Relaxed structures: BaBi2O6

In BaBi2O6, one Bi atom in 8 was replaced by Mo or W. All runs used one cell of 36 atoms, in which the atoms and the lattice relaxed.

BaBi2O6 (Fddd), relaxed in r2SCAN:
{"group": "Fddd", "origin": 2, "cell": {"a": 7.96, "b": 8.137, "c": 19.291}, "sites": [["Ba", "8b", 0.125, 0.125, 0.625], ["Bi", "16g", 0.125, 0.125, 0.0403], ["O", "16e", 0.0428, 0.375, 0.375], ["O", "32h", 0.0871, 0.3695, 0.527]]}

Mo substituting for Bi in BaBi2O6 (Fddd), 1 in 8, relaxed in r2SCAN:
36
Lattice="7.9156 -0.0626 0 -0.0632 8.0993 0 0.0316 -4.0497 9.6332" pbc="T T T"
Ba 3.947 -0.026 0.202
Ba -0.02 4.044 0.202
Bi 7.899 -0.035 1.599
Bi 3.943 3.991 1.599
O 3.614 1.945 2.142
O 0.312 2.073 2.142
O 4.075 6.043 2.067
O 7.704 6.012 2.067
O 6.096 -0.026 2.827
O 1.894 0.181 2.78
O 2.032 3.837 2.78
O 5.746 3.982 2.827
Mo 1.963 2.009 3.223
Bi 5.889 6.028 3.25
Ba 1.931 6.059 4.587
O 0.732 1.883 4.731
Ba 5.921 1.978 4.704
O 3.194 2.135 4.731
O 7.285 -1.888 4.875
O 4.557 5.844 4.875
Bi 5.952 -2.072 6.499
Bi 1.963 2.009 6.457
O 2.35 -0.071 6.565
O 5.568 0.015 6.605
O 6.274 3.941 6.605
O 1.577 4.09 6.565
O 4.331 -2.119 7.85
O 7.574 -2.025 7.85
O 0.331 1.952 7.786
O 3.596 2.067 7.786
Bi 3.953 -0.03 7.96
Bi -0.027 4.049 7.96
O 1.364 -3.898 9.579
O 2.625 -0.183 9.579
O 5.294 0.11 9.587
O 6.547 3.846 9.587

Mo substituting for Bi in BaBi2O6 (Fddd), 1 in 8, relaxed in PBEsol:
36
Lattice="7.8988 -0.0622 0 -0.063 8.0565 0 0.0315 -4.0282 9.6342" pbc="T T T"
Ba 3.94 -0.027 0.187
Ba -0.022 4.025 0.187
Bi 7.882 -0.034 1.602
Bi 3.935 3.969 1.602
O 4.079 6.038 2.05
O 7.675 5.953 2.05
O 3.58 1.908 2.117
O 0.338 2.09 2.117
O 1.871 0.16 2.806
O 2.047 3.838 2.806
O 6.096 0.002 2.851
O 5.72 3.933 2.851
Mo 1.959 1.999 3.22
Bi 5.877 5.996 3.25
Ba 1.927 6.027 4.593
O 0.717 1.91 4.718
Ba 5.908 1.967 4.725
O 3.201 2.087 4.718
O 7.287 -1.887 4.873
O 4.53 5.822 4.873
Bi 5.94 -2.061 6.497
Bi 1.959 1.999 6.451
O 2.333 -0.09 6.564
O 5.563 0.031 6.605
O 6.253 3.904 6.605
O 1.585 4.087 6.564
O 0.322 1.926 7.787
O 3.596 2.071 7.787
O 4.312 -2.126 7.852
O 7.568 -1.996 7.852
Bi 3.941 -0.032 7.966
Bi -0.023 4.029 7.966
O 1.379 -3.891 9.587
O 2.602 -0.169 9.587
O 5.299 0.094 9.591
O 6.518 3.841 9.591

W substituting for Bi in BaBi2O6 (Fddd), 1 in 8, relaxed in r2SCAN:
36
Lattice="7.9266 -0.0526 0 -0.0533 8.1066 0 0.0267 -4.0533 9.6447" pbc="T T T"
Ba 3.958 -0.027 0.173
Ba -0.022 4.054 0.173
Bi 7.913 -0.035 1.605
Bi 3.95 4.01 1.605
O 3.579 1.941 2.108
O 0.358 2.086 2.108
O 7.702 6.011 2.056
O 4.108 6.07 2.056
O 6.129 -0.007 2.847
O 1.87 0.162 2.831
O 2.067 3.865 2.831
O 5.734 3.981 2.847
W 1.968 2.013 3.221
Bi 5.905 6.04 3.252
Ba 1.942 6.067 4.605
O 0.733 1.938 4.724
Ba 5.932 1.987 4.741
O 3.204 2.089 4.724
O 7.293 -1.892 4.88
O 4.571 5.866 4.88
Bi 5.958 -2.066 6.504
Bi 1.968 2.014 6.462
O 2.338 -0.066 6.587
O 5.577 0.019 6.621
O 6.286 3.955 6.621
O 1.598 4.093 6.587
O 0.325 1.955 7.778
O 3.611 2.072 7.778
O 4.33 -2.114 7.853
O 7.587 -2.018 7.853
Bi 3.956 -0.027 7.973
Bi -0.019 4.054 7.973
O 1.365 -3.927 9.598
O 2.625 -0.152 9.598
O 5.298 0.107 9.599
O 6.565 3.868 9.599

W substituting for Bi in BaBi2O6 (Fddd), 1 in 8, relaxed in PBEsol:
36
Lattice="7.91 -0.0542 0 -0.0551 8.0612 0 0.0276 -4.0306 9.6489" pbc="T T T"
Ba 3.951 -0.025 0.152
Ba -0.023 4.029 0.152
Bi 7.897 -0.036 1.607
Bi 3.941 3.985 1.607
O 7.669 5.95 2.03
O 4.113 6.06 2.03
O 3.552 1.905 2.089
O 0.375 2.098 2.089
O 6.134 0.018 2.875
O 1.846 0.14 2.857
O 2.082 3.864 2.857
O 5.703 3.931 2.875
W 1.964 2.002 3.223
Bi 5.891 6.005 3.25
Ba 1.936 6.032 4.619
O 0.718 1.963 4.718
O 3.21 2.04 4.718
Ba 5.919 1.975 4.76
O 7.295 -1.902 4.875
O 4.542 5.851 4.875
Bi 5.946 -2.056 6.5
Bi 1.964 2.002 6.463
O 2.32 -0.086 6.594
O 5.576 0.035 6.627
O 6.261 3.914 6.627
O 1.608 4.09 6.594
O 4.309 -2.123 7.849
O 7.583 -1.988 7.849
O 0.315 1.93 7.785
O 3.612 2.074 7.785
Bi 3.946 -0.03 7.982
Bi -0.019 4.034 7.982
O 1.378 -3.916 9.608
O 2.604 -0.142 9.608
O 5.303 0.078 9.608
O 6.534 3.872 9.608
